Relaxed structures from a DFT study of Ti at the Σ9 (114)[1-10] symmetric tilt grain boundary in bcc Mo

They can include metastable forms and reference structures, such as a clean host or a free molecule. Learned potentials proposed many of the starting structures, and made any amorphous part.

A bicrystal and its third vector (Mo143Ti), relaxed in r2SCAN:
144
Lattice="8.9117 0 0 0 9.4523 0.0053 0 0.0153 27.2961" pbc="T T T"
Mo 1.115 3.693 0.085
Mo 5.571 3.693 0.085
Mo 3.343 8.423 0.084
Mo 7.798 8.423 0.084
Mo 1.115 1.066 0.28
Mo 5.571 1.064 0.284
Mo 3.343 5.791 0.277
Mo 7.798 5.791 0.277
Mo 3.342 3.18 1.465
Mo 7.799 3.18 1.465
Mo 1.115 7.908 1.464
Mo 5.571 7.909 1.464
Mo 3.343 0.619 2.091
Mo 7.798 0.619 2.091
Mo 1.115 5.345 2.089
Mo 5.571 5.344 2.087
Mo 1.115 2.656 2.865
Mo 5.57 2.657 2.864
Mo 3.343 7.382 2.862
Mo 7.798 7.382 2.862
Mo 1.115 0.056 3.555
Mo 5.57 0.057 3.556
Mo 3.342 4.783 3.557
Mo 7.799 4.783 3.557
Mo 3.342 2.126 4.349
Mo 7.799 2.126 4.349
Mo 1.115 6.853 4.348
Mo 5.57 6.852 4.349
Mo 1.115 4.252 5.049
Mo 5.57 4.251 5.049
Mo 3.343 8.977 5.051
Mo 7.798 8.977 5.051
Mo 1.115 1.621 5.817
Mo 5.57 1.623 5.815
Mo 3.343 6.348 5.815
Mo 7.798 6.348 5.815
Mo 3.342 3.735 6.529
Mo 7.799 3.735 6.529
Mo 1.115 8.46 6.526
Mo 5.57 8.462 6.527
Mo 3.342 1.09 7.323
Mo 7.799 1.09 7.323
Mo 1.115 5.816 7.324
Mo 5.57 5.816 7.326
Mo 1.115 3.205 8.028
Mo 5.57 3.204 8.03
Mo 3.341 7.93 8.032
Mo 7.8 7.93 8.032
Mo 1.115 0.585 8.789
Mo 5.57 0.58 8.784
Mo 3.341 5.304 8.787
Mo 7.8 5.304 8.787
Mo 3.343 2.701 9.503
Mo 7.798 2.701 9.503
Mo 1.115 7.423 9.496
Mo 5.571 7.425 9.499
Mo 3.343 0.036 10.284
Mo 7.798 0.036 10.284
Mo 1.115 4.764 10.3
Mo 5.571 4.767 10.297
Mo 1.115 2.167 11
Mo 5.571 2.156 10.991
Mo 3.345 6.89 10.995
Mo 7.796 6.89 10.995
Mo 3.364 4.198 11.725
Mo 7.777 4.198 11.725
Mo 1.115 8.91 11.703
Mo 5.571 8.925 11.718
Mo 3.333 1.635 12.381
Mo 7.808 1.635 12.381
Mo 1.115 6.371 12.39
Mo 5.571 6.39 12.386
Mo 1.115 0.975 13.729
Mo 5.57 1.042 13.73
Mo 3.346 5.788 13.745
Mo 7.795 5.788 13.745
Ti 1.115 3.668 13.765
Mo 5.571 3.666 13.857
Mo 3.37 8.398 13.933
Mo 7.771 8.398 13.933
Mo 3.331 1.572 15.11
Mo 7.81 1.572 15.11
Mo 1.115 6.301 15.124
Mo 5.571 6.311 15.116
Mo 5.571 8.862 15.747
Mo 3.365 4.142 15.758
Mo 7.776 4.142 15.758
Mo 1.115 8.846 15.759
Mo 1.115 2.11 16.498
Mo 5.571 2.089 16.508
Mo 3.346 6.819 16.523
Mo 7.795 6.819 16.523
Mo 1.115 4.694 17.207
Mo 5.571 4.693 17.203
Mo 3.343 9.423 17.207
Mo 7.799 9.423 17.207
Mo 3.344 2.629 18
Mo 7.797 2.629 18
Mo 1.115 7.353 18.006
Mo 5.571 7.352 18.003
Mo 1.115 0.511 18.696
Mo 5.571 0.505 18.703
Mo 3.34 5.231 18.711
Mo 7.801 5.231 18.711
Mo 1.115 3.131 19.468
Mo 5.571 3.131 19.465
Mo 3.34 7.86 19.47
Mo 7.801 7.86 19.47
Mo 3.343 1.021 20.178
Mo 7.798 1.021 20.178
Mo 1.115 5.746 20.181
Mo 5.571 5.745 20.177
Mo 3.342 3.664 20.977
Mo 7.799 3.664 20.977
Mo 1.115 8.391 20.977
Mo 5.571 8.393 20.977
Mo 1.115 1.55 21.682
Mo 5.571 1.551 21.683
Mo 3.343 6.278 21.687
Mo 7.798 6.278 21.687
Mo 1.115 4.176 22.439
Mo 5.571 4.175 22.438
Mo 3.343 8.902 22.438
Mo 7.798 8.902 22.438
Mo 3.342 2.054 23.154
Mo 7.799 2.054 23.154
Mo 1.115 6.781 23.155
Mo 5.571 6.781 23.154
Mo 3.342 4.716 23.942
Mo 7.799 4.716 23.942
Mo 1.115 9.442 23.942
Mo 5.571 9.442 23.941
Mo 1.115 2.591 24.649
Mo 5.571 2.592 24.65
Mo 3.343 7.317 24.653
Mo 7.798 7.317 24.653
Mo 3.343 0.563 25.366
Mo 7.799 0.563 25.366
Mo 1.115 5.289 25.366
Mo 5.571 5.288 25.367
Mo 3.342 3.112 26.036
Mo 7.799 3.112 26.036
Mo 1.115 7.838 26.037
Mo 5.571 7.838 26.035
